Relaxed structures: I4/mmm Sr4As2O(101) on R-3m Bi2Te3(0001)

3 cells of Sr4As2O(101) on 8 of Bi2Te3(0001), with [13-1] along [41-50]; the film is strained by +4.8% and +3.3% in the plane and −1.4% along its normal. The learned potential PET-MAD placed the film on the substrate, for up to three pairs of terminations. DFT then relaxed up to 6 Å on each side of the interface, with the rest of the substrate held and the rest of the film rigid, and the same atoms of each slab alone.

The interface (30 As, 48 Bi, 15 O, 60 Sr and 72 Te atoms), relaxed in r2SCAN+rVV10:
225
Lattice="-2.1966 11.4138 0 -10.983 -3.8046 0 0 0 67.2" pbc="T T F"
Te -10.976 -3.8 7.355
Te -8.779 0.005 7.355
Te -4.386 0.005 7.355
Te -10.976 3.81 7.355
Te -6.583 3.81 7.355
Te -2.189 3.81 7.355
Te -8.779 7.614 7.355
Te -4.386 7.614 7.355
Bi -8.78 -2.531 9.062
Bi -10.976 1.273 9.062
Bi -6.583 1.273 9.062
Bi -2.19 1.273 9.062
Bi -8.78 5.078 9.062
Bi -4.386 5.078 9.062
Bi -6.583 8.882 9.062
Bi -2.19 8.882 9.062
Te -10.98 -1.264 11.126
Te -6.586 -1.264 11.126
Te -8.783 2.54 11.126
Te -4.39 2.54 11.126
Te -10.98 6.345 11.126
Te -6.586 6.345 11.126
Te -2.193 6.345 11.126
Te -4.39 10.149 11.126
Bi -8.786 0 13.163
Bi -4.393 0 13.163
Bi 0 0 13.163
Bi -10.983 3.805 13.163
Bi -6.59 3.805 13.163
Bi -2.197 3.805 13.163
Bi -8.786 7.609 13.163
Bi -4.393 7.609 13.163
Te -8.786 -2.536 14.882
Te -10.983 1.268 14.882
Te -6.59 1.268 14.882
Te -2.197 1.268 14.882
Te -8.786 5.073 14.882
Te -4.393 5.073 14.882
Te -6.59 8.877 14.882
Te -2.197 8.877 14.882
Te -10.983 -1.268 17.894
Te -6.59 -1.268 17.894
Te -8.786 2.536 17.894
Te -4.393 2.536 17.894
Te -10.983 6.341 17.894
Te -6.59 6.341 17.894
Te -2.197 6.341 17.894
Te -4.393 10.146 17.894
Bi -8.786 0 19.613
Bi -4.393 0 19.613
Bi 0 0 19.613
Bi -10.983 3.805 19.613
Bi -6.59 3.805 19.613
Bi -2.197 3.805 19.613
Bi -8.786 7.609 19.613
Bi -4.393 7.609 19.613
Te -8.786 -2.536 21.652
Te -10.983 1.268 21.652
Te -6.59 1.268 21.652
Te -2.197 1.268 21.652
Te -8.786 5.073 21.652
Te -4.393 5.073 21.652
Te -6.59 8.877 21.652
Te -2.197 8.877 21.652
Bi -10.983 -1.268 23.69
Bi -6.59 -1.268 23.69
Bi -8.786 2.536 23.69
Bi -4.393 2.536 23.69
Bi -10.983 6.341 23.69
Bi -6.59 6.341 23.69
Bi -2.197 6.341 23.69
Bi -4.393 10.146 23.69
Te -8.786 0 25.409
Te -4.393 0 25.409
Te 0 0 25.409
Te -10.983 3.805 25.409
Te -6.59 3.805 25.409
Te -2.197 3.805 25.409
Te -8.786 7.609 25.409
Te -4.393 7.609 25.409
Te -8.786 -2.536 28.422
Te -10.983 1.268 28.422
Te -6.59 1.268 28.422
Te -2.197 1.268 28.422
Te -8.786 5.073 28.422
Te -4.393 5.073 28.422
Te -6.59 8.877 28.422
Te -2.197 8.877 28.422
Bi -10.983 -1.268 30.14
Bi -6.59 -1.268 30.14
Bi -8.786 2.536 30.14
Bi -4.393 2.536 30.14
Bi -10.983 6.341 30.14
Bi -6.59 6.341 30.14
Bi -2.197 6.341 30.14
Bi -4.393 10.146 30.14
Te -10.961 -3.779 32.222
Te -8.827 -0.008 32.209
Te -4.367 -0.03 32.158
Te -10.946 3.839 32.221
Te -6.585 3.812 32.202
Te -2.278 3.813 32.167
Te -8.764 7.612 32.197
Te -4.338 7.627 32.187
Bi -11.085 1.191 34.067
Bi -6.396 1.302 34.14
Bi -8.765 -2.524 34.214
Bi -2.307 1.312 34.182
Bi -2.069 8.927 34.158
Bi -6.505 8.586 34.276
Bi -8.706 5.177 34.398
Bi -4.707 5.424 34.37
Te -8.803 2.44 35.653
Te -11.009 -1.281 35.859
Te -6.478 -1.326 35.928
Te -4.403 10.135 35.88
Te -4.364 2.601 36.024
Te -2.283 6.397 35.963
Te -10.96 6.436 36.093
Te -6.813 6.099 36.78
Sr -4.289 0.155 38.353
Sr -2.226 9.079 38.404
Sr -8.766 2.672 38.822
Sr -3.935 5.689 39.138
Sr -8.548 8.365 39.125
Sr -10.683 -0.646 39.181
As -2.857 2.677 39.237
As -7.283 5.238 39.24
As -11.726 7.779 39.228
As -5.005 9.202 40.042
As -7.112 0.33 40.089
As -11.623 2.934 40.083
Sr -1.31 0.39 41.065
Sr -5.493 2.885 41.105
Sr -10.204 5.615 41.105
O -10.705 -0.694 41.645
O -4.154 5.559 41.591
O -8.576 8.099 41.586
Sr -8.572 -2.032 41.683
Sr -1.943 4.296 41.691
Sr -6.354 6.845 41.664
Sr -5.068 -1.082 42.375
Sr -2.884 7.803 42.387
Sr -9.454 1.449 42.493
As -7.855 4.244 43.264
As -3.466 1.671 43.381
As -12.278 6.76 43.378
Sr -11.155 -1.475 43.932
Sr -4.565 4.866 43.932
Sr -8.959 7.403 43.932
As -7.866 -0.84 44.576
As -1.276 5.501 44.576
As -5.67 8.038 44.576
Sr -6.319 1.818 45.42
Sr -10.712 4.355 45.42
Sr -4.123 10.696 45.42
O -0.526 1.72 46.221
Sr -2.725 2.982 46.22
O -4.919 4.257 46.221
Sr -7.118 5.518 46.22
O -9.313 6.793 46.221
Sr -11.512 8.054 46.22
Sr -10.111 0.341 47.023
Sr -3.521 6.682 47.023
Sr -7.915 9.218 47.023
As -4.167 0.46 47.864
As -8.56 2.997 47.864
As -1.97 9.338 47.864
Sr -0.884 1.098 48.508
Sr -5.277 3.634 48.508
Sr -9.67 6.171 48.508
As -8.578 -2.072 49.152
As -1.988 4.269 49.152
As -6.381 6.806 49.152
Sr -7.031 0.586 49.996
Sr -11.424 3.122 49.996
Sr -4.834 9.463 49.996
O -1.238 0.488 50.797
Sr -3.437 1.749 50.796
O -5.631 3.025 50.797
Sr -7.83 4.286 50.796
O -10.024 5.561 50.797
Sr -12.223 6.822 50.796
Sr -10.823 -0.891 51.599
Sr -4.233 5.45 51.599
Sr -8.626 7.986 51.599
As -4.878 -0.772 52.44
As -9.271 1.764 52.44
As -2.682 8.105 52.44
Sr -1.595 -0.134 53.084
Sr -5.988 2.402 53.084
Sr -10.382 4.938 53.084
As -2.699 3.037 53.728
As -7.093 5.573 53.728
As -11.486 8.11 53.728
Sr -7.742 -0.646 54.572
Sr -1.152 5.695 54.572
Sr -5.546 8.231 54.572
Sr -4.198 0.429 55.346
O -6.416 1.655 55.34
Sr -8.591 2.965 55.346
O -10.809 4.191 55.34
Sr -2.001 9.306 55.346
O -4.22 10.533 55.34
Sr -0.57 1.639 56.082
Sr -4.963 4.176 56.082
Sr -9.356 6.712 56.082
As -10.022 0.484 56.977
As -3.432 6.825 56.977
As -7.825 9.362 56.977
Sr -6.548 1.425 57.769
Sr -10.941 3.962 57.769
Sr -4.351 10.303 57.769
As -3.409 1.784 58.111
As -7.802 4.32 58.111
As -12.196 6.856 58.111
Sr -8.374 -1.731 58.604
Sr -1.784 4.61 58.604
Sr -6.177 7.146 58.604
O -7.311 0.109 59.66
O -11.704 2.645 59.66
O -5.114 8.986 59.66
Sr -4.85 -0.703 59.809
Sr -9.243 1.834 59.809
Sr -2.654 8.175 59.809

The strained slab of I4/mmm Sr4As2O(101) alone (30 As, 15 O and 60 Sr atoms), relaxed in r2SCAN+rVV10:
105
Lattice="-2.1966 11.4138 0 -10.983 -3.8046 0 0 0 34.56" pbc="T T F"
Sr -4.265 0.303 6.683
Sr -8.658 2.84 6.685
Sr -2.069 9.181 6.683
As -2.832 2.784 7.248
As -7.226 5.322 7.245
As -11.62 7.858 7.247
Sr -10.655 -0.618 7.263
Sr -4.066 5.724 7.263
Sr -8.457 8.26 7.263
As -7.138 0.397 8.037
As -11.533 2.934 8.037
As -4.944 9.274 8.038
Sr -1.226 0.493 9.169
Sr -5.616 3.031 9.169
Sr -10.012 5.57 9.169
Sr -8.547 -2.041 9.743
O -10.71 -0.714 9.696
Sr -1.957 4.3 9.743
O -4.124 5.621 9.695
Sr -6.353 6.831 9.745
O -8.517 8.157 9.695
Sr -5.041 -1.046 10.526
Sr -9.437 1.491 10.525
Sr -2.848 7.834 10.526
As -3.453 1.707 11.459
As -7.847 4.245 11.459
As -12.241 6.781 11.459
Sr -11.123 -1.436 12.024
Sr -4.534 4.905 12.024
Sr -8.927 7.442 12.024
As -7.834 -0.801 12.668
As -1.245 5.54 12.668
As -5.638 8.077 12.668
Sr -6.287 1.857 13.512
Sr -10.681 4.394 13.512
Sr -4.091 10.735 13.512
O -0.494 1.759 14.313
Sr -2.693 3.021 14.312
O -4.888 4.296 14.313
Sr -7.087 5.557 14.312
O -9.281 6.832 14.313
Sr -11.48 8.093 14.312
Sr -10.079 0.38 15.115
Sr -3.49 6.721 15.115
Sr -7.883 9.257 15.115
As -4.135 0.499 15.956
As -8.528 3.036 15.956
As -1.938 9.377 15.956
Sr -0.852 1.137 16.6
Sr -5.245 3.673 16.6
Sr -9.638 6.209 16.6
As -8.546 -2.033 17.244
As -1.956 4.308 17.244
As -6.349 6.845 17.244
Sr -6.999 0.625 18.088
Sr -11.392 3.161 18.088
Sr -4.802 9.502 18.088
O -1.206 0.527 18.889
Sr -3.405 1.788 18.889
O -5.599 3.063 18.889
Sr -7.798 4.325 18.889
O -9.992 5.6 18.889
Sr -12.191 6.861 18.889
Sr -10.791 -0.852 19.691
Sr -4.201 5.489 19.691
Sr -8.594 8.025 19.691
As -4.846 -0.733 20.532
As -9.24 1.803 20.532
As -2.65 8.144 20.532
Sr -1.563 -0.096 21.176
Sr -5.957 2.441 21.176
Sr -10.35 4.977 21.176
As -2.667 3.076 21.82
As -7.061 5.612 21.82
As -11.454 8.149 21.82
Sr -7.71 -0.607 22.664
Sr -1.121 5.734 22.664
Sr -5.514 8.27 22.664
Sr -4.166 0.467 23.438
O -6.384 1.694 23.432
Sr -8.559 3.004 23.438
O -10.778 4.23 23.432
Sr -1.969 9.345 23.438
O -4.188 10.571 23.432
Sr -0.538 1.678 24.174
Sr -4.931 4.215 24.174
Sr -9.324 6.751 24.174
As -9.99 0.523 25.07
As -3.4 6.864 25.07
As -7.794 9.4 25.07
Sr -6.516 1.464 25.861
Sr -10.909 4.001 25.861
Sr -4.319 10.342 25.861
As -3.377 1.823 26.204
As -7.771 4.359 26.204
As -12.164 6.895 26.204
Sr -8.342 -1.692 26.696
Sr -1.752 4.649 26.696
Sr -6.146 7.185 26.696
O -7.279 0.148 27.752
O -11.672 2.684 27.752
O -5.082 9.025 27.752
Sr -4.819 -0.664 27.901
Sr -9.212 1.872 27.901
Sr -2.622 8.213 27.901

The interface (30 As, 48 Bi, 15 O, 60 Sr and 72 Te atoms), relaxed in r2SCAN+rVV10:
225
Lattice="-2.1966 11.4138 0 -10.983 -3.8046 0 0 0 67.2" pbc="T T F"
Te -10.976 -3.8 7.308
Te -8.779 0.005 7.308
Te -4.386 0.005 7.308
Te -10.976 3.81 7.308
Te -6.583 3.81 7.308
Te -2.189 3.81 7.308
Te -8.779 7.614 7.308
Te -4.386 7.614 7.308
Bi -8.78 -2.531 9.015
Bi -10.976 1.273 9.015
Bi -6.583 1.273 9.015
Bi -2.19 1.273 9.015
Bi -8.78 5.078 9.015
Bi -4.386 5.078 9.015
Bi -6.583 8.882 9.015
Bi -2.19 8.882 9.015
Te -10.98 -1.264 11.08
Te -6.586 -1.264 11.08
Te -8.783 2.54 11.08
Te -4.39 2.54 11.08
Te -10.98 6.345 11.08
Te -6.586 6.345 11.08
Te -2.193 6.345 11.08
Te -4.39 10.149 11.08
Bi -8.786 0 13.116
Bi -4.393 0 13.116
Bi 0 0 13.116
Bi -10.983 3.805 13.116
Bi -6.59 3.805 13.116
Bi -2.197 3.805 13.116
Bi -8.786 7.609 13.116
Bi -4.393 7.609 13.116
Te -8.786 -2.536 14.835
Te -10.983 1.268 14.835
Te -6.59 1.268 14.835
Te -2.197 1.268 14.835
Te -8.786 5.073 14.835
Te -4.393 5.073 14.835
Te -6.59 8.877 14.835
Te -2.197 8.877 14.835
Te -10.983 -1.268 17.848
Te -6.59 -1.268 17.848
Te -8.786 2.536 17.848
Te -4.393 2.536 17.848
Te -10.983 6.341 17.848
Te -6.59 6.341 17.848
Te -2.197 6.341 17.848
Te -4.393 10.146 17.848
Bi -8.786 0 19.567
Bi -4.393 0 19.567
Bi 0 0 19.567
Bi -10.983 3.805 19.567
Bi -6.59 3.805 19.567
Bi -2.197 3.805 19.567
Bi -8.786 7.609 19.567
Bi -4.393 7.609 19.567
Te -8.786 -2.536 21.605
Te -10.983 1.268 21.605
Te -6.59 1.268 21.605
Te -2.197 1.268 21.605
Te -8.786 5.073 21.605
Te -4.393 5.073 21.605
Te -6.59 8.877 21.605
Te -2.197 8.877 21.605
Bi -10.983 -1.268 23.643
Bi -6.59 -1.268 23.643
Bi -8.786 2.536 23.643
Bi -4.393 2.536 23.643
Bi -10.983 6.341 23.643
Bi -6.59 6.341 23.643
Bi -2.197 6.341 23.643
Bi -4.393 10.146 23.643
Te -8.786 0 25.362
Te -4.393 0 25.362
Te 0 0 25.362
Te -10.983 3.805 25.362
Te -6.59 3.805 25.362
Te -2.197 3.805 25.362
Te -8.786 7.609 25.362
Te -4.393 7.609 25.362
Te -8.786 -2.536 28.375
Te -10.983 1.268 28.375
Te -6.59 1.268 28.375
Te -2.197 1.268 28.375
Te -8.786 5.073 28.375
Te -4.393 5.073 28.375
Te -6.59 8.877 28.375
Te -2.197 8.877 28.375
Bi -10.983 -1.268 30.094
Bi -6.59 -1.268 30.094
Bi -8.786 2.536 30.094
Bi -4.393 2.536 30.094
Bi -10.983 6.341 30.094
Bi -6.59 6.341 30.094
Bi -2.197 6.341 30.094
Bi -4.393 10.146 30.094
Te -10.939 3.767 32.143
Te -2.225 3.835 32.131
Te -10.962 -3.786 32.169
Te -8.779 -0.005 32.181
Te -4.406 -0.008 32.166
Te -6.559 3.815 32.177
Te -8.824 7.583 32.155
Te -4.39 7.624 32.156
Bi -6.591 1.249 34.135
Bi -2.133 1.331 34.091
Bi -2.123 8.788 34.12
Bi -6.677 8.852 34.124
Bi -8.782 -2.477 34.211
Bi -10.978 1.271 34.21
Bi -8.745 5.069 34.208
Bi -4.418 5.085 34.22
Te -4.389 10.123 35.6
Te -8.819 2.511 35.921
Te -4.366 2.584 35.902
Te -10.95 6.355 35.895
Te -10.999 -1.285 35.964
Te -6.592 -1.237 35.965
Te -6.598 6.35 35.974
Te -2.162 6.356 35.972
Sr -6.413 1.498 38.5
Sr -10.887 4.07 38.495
O -3.984 0.67 38.847
O -8.338 3.257 38.785
Sr -4.242 10.402 38.768
O -12.79 5.752 38.857
Sr -2.914 2.584 39.708
Sr -7.268 5.149 39.674
Sr -11.674 7.638 39.718
As -7.901 -0.968 40.421
As -1.279 5.354 40.426
As -5.685 7.902 40.473
Sr -4.767 -0.556 40.709
Sr -9.077 2.033 40.682
Sr -2.493 8.269 40.713
As -5.65 2.906 41.418
As -10.018 5.427 41.414
As -1.228 0.401 41.49
Sr -10.717 -0.812 42.294
Sr -4.154 5.49 42.326
Sr -8.531 8.021 42.322
O -4.78 -0.664 43.149
Sr -7.045 0.49 43.096
O -9.168 1.866 43.139
Sr -11.421 3.019 43.097
Sr -4.832 9.379 43.098
O -2.569 8.21 43.152
Sr -3.512 1.525 43.855
Sr -7.905 4.062 43.855
Sr -12.298 6.598 43.855
As -8.55 -2.16 44.696
As -1.96 4.181 44.696
As -6.354 6.717 44.696
Sr -5.267 -1.522 45.339
Sr -9.66 1.014 45.339
Sr -3.071 7.355 45.339
As -6.371 1.649 45.983
As -10.765 4.185 45.983
As -4.175 10.526 45.983
Sr -0.431 1.77 46.827
Sr -4.824 4.307 46.827
Sr -9.217 6.843 46.827
Sr -7.82 -0.871 47.628
O -10.014 0.404 47.629
Sr -1.23 5.47 47.628
O -3.425 6.745 47.629
Sr -5.623 8.007 47.628
O -7.818 9.282 47.629
Sr -4.223 0.293 48.431
Sr -8.616 2.829 48.431
Sr -2.026 9.171 48.431
As -2.672 2.949 49.272
As -7.065 5.485 49.272
As -11.458 8.022 49.272
Sr -10.372 -0.218 49.916
Sr -3.782 6.123 49.916
Sr -8.175 8.659 49.916
As -7.083 0.417 50.559
As -11.476 2.953 50.559
As -4.886 9.294 50.559
Sr -1.143 0.538 51.404
Sr -5.536 3.075 51.404
Sr -9.929 5.611 51.404
Sr -8.531 -2.103 52.204
O -10.726 -0.828 52.205
Sr -1.942 4.238 52.204
O -4.136 5.513 52.205
Sr -6.335 6.774 52.204
O -8.529 8.049 52.205
Sr -4.934 -0.939 53.007
Sr -9.328 1.597 53.007
Sr -2.738 7.938 53.007
As -3.383 1.717 53.848
As -7.776 4.253 53.848
As -12.17 6.789 53.848
Sr -11.083 -1.451 54.492
Sr -4.493 4.89 54.492
Sr -8.887 7.427 54.492
As -7.794 -0.816 55.136
As -1.204 5.525 55.136
As -5.598 8.062 55.136
Sr -1.803 -0.592 56.009
Sr -6.196 1.945 56.009
Sr -10.589 4.481 56.009
O -0.511 1.642 56.833
Sr -2.685 2.951 56.778
O -4.904 4.178 56.833
Sr -7.078 5.488 56.778
O -9.297 6.715 56.833
Sr -11.471 8.024 56.778
Sr -10.027 0.38 57.367
Sr -3.437 6.721 57.367
Sr -7.83 9.258 57.367
As -4.096 0.498 58.472
As -8.489 3.035 58.472
As -1.9 9.376 58.472
As -8.415 -1.908 59.305
Sr -0.589 1.507 59.292
Sr -4.982 4.044 59.292
As -1.825 4.433 59.305
Sr -9.375 6.58 59.292
As -6.219 6.97 59.305
Sr -6.981 0.58 59.849
Sr -11.374 3.116 59.849
Sr -4.784 9.457 59.849

The strained slab of I4/mmm Sr4As2O(101) alone (30 As, 15 O and 60 Sr atoms), relaxed in r2SCAN+rVV10:
105
Lattice="-2.1966 11.4138 0 -10.983 -3.8046 0 0 0 34.56" pbc="T T F"
Sr -6.362 1.641 6.687
Sr -10.755 4.177 6.687
Sr -4.165 10.518 6.687
O -3.904 0.818 6.808
O -8.297 3.354 6.808
O -12.69 5.891 6.808
Sr -2.844 2.656 7.91
Sr -7.237 5.193 7.91
Sr -11.63 7.729 7.91
As -7.818 -0.882 8.36
As -1.228 5.459 8.36
As -5.622 7.995 8.36
Sr -4.69 -0.537 8.682
Sr -9.083 1.999 8.682
Sr -2.494 8.341 8.682
As -1.204 0.423 9.506
As -5.597 2.96 9.506
As -9.991 5.496 9.506
Sr -10.653 -0.723 10.396
Sr -4.064 5.618 10.396
Sr -8.457 8.154 10.396
O -4.823 -0.769 11.111
Sr -7.032 0.477 11.113
O -9.216 1.767 11.111
Sr -11.425 3.014 11.113
O -2.626 8.108 11.111
Sr -4.836 9.355 11.113
Sr -3.485 1.555 11.9
Sr -7.878 4.091 11.9
Sr -12.271 6.628 11.9
As -8.523 -2.13 12.741
As -1.934 4.211 12.741
As -6.327 6.747 12.741
Sr -5.24 -1.493 13.384
Sr -9.634 1.044 13.384
Sr -3.044 7.385 13.384
As -6.345 1.678 14.028
As -10.738 4.215 14.028
As -4.148 10.556 14.028
Sr -0.404 1.8 14.873
Sr -4.798 4.336 14.873
Sr -9.191 6.873 14.873
Sr -7.793 -0.841 15.673
O -9.988 0.434 15.674
Sr -1.203 5.5 15.673
O -3.398 6.775 15.674
Sr -5.597 8.036 15.673
O -7.791 9.311 15.674
Sr -4.196 0.323 16.476
Sr -8.589 2.859 16.476
Sr -2 9.2 16.476
As -2.645 2.978 17.317
As -7.038 5.515 17.317
As -11.431 8.051 17.317
Sr -10.345 -0.189 17.96
Sr -3.755 6.152 17.96
Sr -8.148 8.689 17.96
As -7.056 0.446 18.605
As -11.449 2.983 18.605
As -4.859 9.324 18.605
Sr -1.116 0.568 19.449
Sr -5.509 3.104 19.449
Sr -9.902 5.641 19.449
Sr -8.505 -2.074 20.249
O -10.699 -0.798 20.25
Sr -1.915 4.268 20.249
O -4.109 5.543 20.25
Sr -6.308 6.804 20.249
O -8.502 8.079 20.25
Sr -4.908 -0.91 21.052
Sr -9.301 1.627 21.052
Sr -2.711 7.968 21.052
As -3.356 1.746 21.893
As -7.75 4.283 21.893
As -12.143 6.819 21.893
Sr -11.056 -1.421 22.537
Sr -4.467 4.92 22.537
Sr -8.86 7.456 22.537
As -7.767 -0.786 23.181
As -1.178 5.555 23.181
As -5.571 8.091 23.181
Sr -1.776 -0.562 24.054
Sr -6.169 1.974 24.054
Sr -10.562 4.511 24.054
Sr -2.658 2.981 24.823
Sr -7.051 5.517 24.823
Sr -11.444 8.054 24.823
O -0.484 1.672 24.878
O -4.878 4.208 24.878
O -9.271 6.744 24.878
Sr -10 0.41 25.412
Sr -3.41 6.751 25.412
Sr -7.804 9.287 25.412
As -4.069 0.528 26.517
As -8.463 3.064 26.517
As -1.873 9.405 26.517
As -8.389 -1.878 27.35
Sr -0.562 1.537 27.337
Sr -4.955 4.073 27.337
As -1.799 4.463 27.35
Sr -9.348 6.61 27.337
As -6.192 6.999 27.35
Sr -6.954 0.609 27.894
Sr -11.347 3.146 27.894
Sr -4.757 9.487 27.894
